Relaxed crystal structures

AgCd2InSb4 (Pc), relaxed in r2SCAN:
{"group": "Pc", "cell": {"a": 6.519, "b": 8.277, "c": 8.604, "beta": 89.95}, "sites": [["In", "2a", 0.456, 0.8587, 0.868], ["Ag", "2a", 0.536, 0.6328, 0.1231], ["Cd", "2a", 0.0431, 0.63, 0.3547], ["Cd", "2a", 0.9491, 0.8614, 0.6193], ["Sb", "2a", 0.1259, 0.8268, 0.0932], ["Sb", "2a", 0.851, 0.6736, 0.8882], ["Sb", "2a", 0.3608, 0.6709, 0.5943], ["Sb", "2a", 0.6293, 0.8233, 0.3826]]}

LiCd2InSb4 (Pc), relaxed in r2SCAN:
{"group": "Pc", "cell": {"a": 6.426, "b": 8.392, "c": 8.637, "beta": 90.1}, "sites": [["In", "2a", 0.456, 0.8573, 0.868], ["Li", "2a", 0.5355, 0.6254, 0.1379], ["Cd", "2a", 0.0274, 0.6285, 0.3605], ["Cd", "2a", 0.9549, 0.8698, 0.6204], ["Sb", "2a", 0.1298, 0.8199, 0.0974], ["Sb", "2a", 0.8499, 0.6795, 0.8865], ["Sb", "2a", 0.3541, 0.6757, 0.5939], ["Sb", "2a", 0.6286, 0.829, 0.3879]]}

Ru2InGa4Al (Pnnm), relaxed in r2SCAN:
{"group": "Pnnm", "cell": {"a": 6.744, "b": 6.56, "c": 6.565}, "sites": [["Ru", "4g", 0.3545, 0.3329, 0], ["In", "2c", 0, 0.5, 0], ["Al", "2d", 0, 0.5, 0.5], ["Ga", "8h", 0.1568, 0.1488, 0.2634]]}

Au2InAlTe4 (I-4), relaxed in r2SCAN:
{"group": "I-4", "cell": {"a": 6.347, "c": 12.565}, "sites": [["Au", "2a", 0, 0, 0], ["Au", "2c", 0, 0.5, 0.25], ["In", "2b", 0, 0, 0.5], ["Al", "2d", 0, 0.5, 0.75], ["Te", "8g", 0.2507, 0.2373, 0.1306]]}

LiMg2InSb4 (Pc), relaxed in r2SCAN:
{"group": "Pc", "cell": {"a": 6.316, "b": 8.45, "c": 8.618, "beta": 90.06}, "sites": [["In", "2a", 0.456, 0.8614, 0.868], ["Li", "2a", 0.5164, 0.6234, 0.1386], ["Mg", "2a", 0.0153, 0.6319, 0.3548], ["Mg", "2a", 0.9488, 0.8728, 0.6326], ["Sb", "2a", 0.1275, 0.8212, 0.0967], ["Sb", "2a", 0.8398, 0.6741, 0.892], ["Sb", "2a", 0.3348, 0.6801, 0.5959], ["Sb", "2a", 0.6284, 0.8251, 0.3926]]}

LiMg2InSb4 (Pc), relaxed in r2SCANh:
{"group": "Pc", "cell": {"a": 6.303, "b": 8.443, "c": 8.584, "beta": 90.09}, "sites": [["In", "2a", 0.456, 0.8603, 0.868], ["Li", "2a", 0.516, 0.6209, 0.1382], ["Mg", "2a", 0.0127, 0.6322, 0.3547], ["Mg", "2a", 0.9479, 0.8749, 0.6312], ["Sb", "2a", 0.1272, 0.8194, 0.0953], ["Sb", "2a", 0.8393, 0.6744, 0.8898], ["Sb", "2a", 0.3338, 0.6825, 0.5946], ["Sb", "2a", 0.6269, 0.8264, 0.391]]}

Au2InGaTe4 (I222), relaxed in r2SCAN:
{"group": "I222", "cell": {"a": 7.194, "b": 10.163, "c": 7.015}, "sites": [["In", "2a", 0, 0, 0], ["Ga", "2c", 0, 0, 0.5], ["Au", "4j", 0, 0.5, 0.2268], ["Te", "8k", 0.206, 0.1485, 0.2689]]}

Au2InAlTe4 (I222), relaxed in r2SCAN:
{"group": "I222", "cell": {"a": 7.15, "b": 10.342, "c": 7.002}, "sites": [["In", "2a", 0, 0, 0], ["Al", "2c", 0, 0, 0.5], ["Au", "4j", 0, 0.5, 0.2239], ["Te", "8k", 0.2053, 0.1474, 0.2688]]}

TlAu2InTe4 (I222), relaxed in r2SCAN:
{"group": "I222", "cell": {"a": 7.243, "b": 10.164, "c": 7.307}, "sites": [["In", "2a", 0, 0, 0], ["Tl", "2c", 0, 0, 0.5], ["Au", "4j", 0, 0.5, 0.2736], ["Te", "8k", 0.2166, 0.1556, 0.2404]]}

Au2InGaTe4 (I-4), relaxed in r2SCAN:
{"group": "I-4", "cell": {"a": 6.204, "c": 13.956}, "sites": [["In", "2c", 0, 0.5, 0.25], ["Ga", "2d", 0, 0.5, 0.75], ["Au", "4e", 0, 0, 0.1024], ["Te", "8g", 0.304, 0.2759, 0.1302]]}

Au2InGaTe4 (Pccm), relaxed in r2SCAN:
{"group": "Pccm", "cell": {"a": 7.188, "b": 10.253, "c": 6.951}, "sites": [["In", "2e", 0, 0, 0.25], ["Ga", "2h", 0.5, 0.5, 0.25], ["Au", "2d", 0.5, 0, 0], ["Au", "2c", 0, 0.5, 0], ["Te", "4q", 0.2159, 0.1566, 0], ["Te", "4q", 0.3011, 0.64, 0]]}
